Relaxed structures: Im-3m Nb(110) on Pm-3m SmRh(110)

9 cells of Nb(110) on 4 of SmRh(110), with [1-11] along [1-12]; the film is strained by −0.7% and −0.7% in the plane and +1.3% along its normal. The learned potential PET-MAD placed the film on the substrate, for up to three pairs of terminations. DFT then relaxed up to 6 Å on each side of the interface, with the rest of the substrate held and the rest of the film rigid, and the same atoms of each slab alone.

The interface (Nb45Rh20Sm20), relaxed in r2SCAN+rVV10:
85
Lattice="6.9363 4.9047 0 -6.9363 4.9047 0 0 0 34.56" pbc="T T F"
Sm -6.934 4.905 6.63
Sm -3.466 4.905 6.63
Sm 0.002 4.905 6.63
Sm 3.47 4.905 6.63
Rh -1.731 2.445 6.867
Rh 1.737 2.445 6.867
Rh -1.731 7.35 6.867
Rh 1.737 7.35 6.867
Rh -5.202 4.902 8.944
Rh -1.734 4.902 8.944
Rh 1.734 4.902 8.944
Rh 5.202 4.902 8.944
Sm -3.464 2.451 9.03
Sm 0.004 2.451 9.03
Sm -3.464 7.356 9.03
Sm 0.004 7.356 9.03
Sm 0 0 11.374
Rh -1.734 2.452 11.374
Rh 1.734 2.452 11.374
Sm -3.468 4.905 11.374
Sm 0 4.905 11.374
Sm 3.468 4.905 11.374
Rh -1.734 7.357 11.374
Rh 1.734 7.357 11.374
Rh -5.201 4.907 13.72
Rh -1.71 4.874 13.74
Rh 1.713 4.91 13.735
Sm 3.467 7.333 13.712
Sm 0.021 2.487 13.775
Rh 5.183 4.925 13.756
Sm -3.448 7.34 13.904
Sm -0.007 7.371 13.873
Sm 0.031 0.204 16.122
Sm -3.506 4.601 16.108
Sm 3.404 5.074 16.128
Sm -0.077 4.849 16.192
Rh -1.691 2.429 16.503
Rh -1.774 7.553 16.475
Rh 2.338 2.23 16.712
Rh 1.204 7.476 16.712
Nb 0.946 2.58 18.767
Nb -2.835 6.412 18.769
Nb 2.661 6.991 18.761
Nb -0.46 8.012 18.782
Nb -1.995 3.724 18.873
Nb 3.342 4.1 18.943
Nb -5.15 4.803 18.882
Nb 5.594 5.821 18.875
Nb 0.376 5.396 19.047
Nb 0.27 0.426 21.182
Nb 2.568 2.043 21.174
Nb -0.495 3.127 21.185
Nb 4.913 3.673 21.194
Nb -3.581 4.238 21.18
Nb 1.826 4.769 21.241
Nb -1.277 5.865 21.202
Nb 4.128 6.434 21.161
Nb 1.063 7.518 21.179
Nb -1.264 0.969 23.552
Nb 1.048 2.604 23.552
Nb -2.035 3.694 23.552
Nb 3.36 4.239 23.552
Nb -5.118 4.784 23.552
Nb 0.277 5.329 23.552
Nb -2.806 6.419 23.552
Nb 2.589 6.964 23.552
Nb -0.494 8.054 23.552
Nb 0.276 0.428 25.92
Nb 2.588 2.063 25.92
Nb -0.494 3.153 25.92
Nb 4.9 3.698 25.92
Nb -3.577 4.243 25.92
Nb 1.818 4.788 25.92
Nb -1.265 5.878 25.92
Nb 4.13 6.423 25.92
Nb 1.047 7.513 25.92
Nb -1.268 0.975 28.168
Nb 1.044 2.61 28.168
Nb -2.038 3.7 28.168
Nb 3.357 4.245 28.168
Nb -5.121 4.79 28.168
Nb 0.274 5.335 28.168
Nb -2.809 6.425 28.168
Nb 2.586 6.97 28.168
Nb -0.497 8.06 28.168

The strained slab of Im-3m Nb(110) alone (Nb45), relaxed in r2SCAN+rVV10:
45
Lattice="6.9363 4.9047 0 -6.9363 4.9047 0 0 0 22.4" pbc="T T F"
Nb -1.275 0.956 6.542
Nb 1.037 2.591 6.542
Nb -2.046 3.681 6.542
Nb 3.349 4.226 6.542
Nb -5.128 4.771 6.542
Nb 0.267 5.316 6.542
Nb -2.816 6.406 6.542
Nb 2.579 6.951 6.542
Nb -0.504 8.041 6.542
Nb 0.268 0.412 8.824
Nb 2.58 2.046 8.824
Nb -0.502 3.136 8.824
Nb 4.893 3.682 8.824
Nb -3.585 4.226 8.824
Nb 1.81 4.771 8.824
Nb -1.273 5.861 8.824
Nb 4.122 6.406 8.824
Nb 1.039 7.496 8.824
Nb -1.271 0.956 11.198
Nb 1.041 2.591 11.198
Nb -2.042 3.681 11.198
Nb 3.353 4.226 11.198
Nb -5.125 4.771 11.198
Nb 0.27 5.316 11.198
Nb -2.813 6.406 11.198
Nb 2.582 6.951 11.198
Nb -0.501 8.041 11.198
Nb 0.269 0.415 13.565
Nb 2.582 2.05 13.565
Nb -0.501 3.14 13.565
Nb 4.894 3.685 13.565
Nb -3.584 4.23 13.565
Nb 1.811 4.775 13.565
Nb -1.272 5.865 13.565
Nb 4.123 6.41 13.565
Nb 1.04 7.5 13.565
Nb -1.274 0.962 15.813
Nb 1.038 2.597 15.813
Nb -2.045 3.687 15.813
Nb 3.35 4.232 15.813
Nb -5.128 4.777 15.813
Nb 0.267 5.322 15.813
Nb -2.816 6.412 15.813
Nb 2.579 6.957 15.813
Nb -0.504 8.047 15.813
